Relaxed crystal structures

NbAu8 (I4/mmm), relaxed in r2SCAN:
{"group": "I4/mmm", "cell": {"a": 10.574, "c": 2.863}, "sites": [["Nb", "2a", 0, 0, 0], ["Au", "8h", 0.3352, 0.3352, 0], ["Au", "8i", 0.3339, 0, 0]]}

V4Zn5 (I4/mmm), relaxed in r2SCAN:
{"group": "I4/mmm", "cell": {"a": 8.727, "c": 3.244}, "sites": [["V", "8i", 0.3421, 0, 0], ["Zn", "2a", 0, 0, 0], ["Zn", "8h", 0.3304, 0.3304, 0]]}

ScAu8 (I4/mmm), relaxed in r2SCAN:
{"group": "I4/mmm", "cell": {"a": 8.755, "c": 4.177}, "sites": [["Sc", "2a", 0, 0, 0], ["Au", "8h", 0.3363, 0.3363, 0], ["Au", "8i", 0.3305, 0, 0]]}

VRh8 (I4/mmm), relaxed in r2SCAN:
{"group": "I4/mmm", "cell": {"a": 8.051, "c": 3.779}, "sites": [["V", "2a", 0, 0, 0], ["Rh", "8h", 0.3383, 0.3383, 0], ["Rh", "8i", 0.3303, 0, 0]]}

Au8Cd (I4/mmm), relaxed in r2SCAN:
{"group": "I4/mmm", "cell": {"a": 8.815, "c": 4.11}, "sites": [["Au", "8h", 0.3337, 0.3337, 0], ["Au", "8i", 0.3332, 0, 0], ["Cd", "2a", 0, 0, 0]]}

Rh8Pd (I4/mmm), relaxed in r2SCAN:
{"group": "I4/mmm", "cell": {"a": 8.09, "c": 3.809}, "sites": [["Rh", "8h", 0.3304, 0.3304, 0], ["Rh", "8i", 0.3361, 0, 0], ["Pd", "2a", 0, 0, 0]]}

ScAu15 (Im-3m), relaxed in r2SCAN:
{"group": "Im-3m", "cell": {"a": 8.267}, "sites": [["Sc", "2a", 0, 0, 0], ["Au", "6b", 0, 0.5, 0.5], ["Au", "24h", 0, 0.248, 0.248]]}
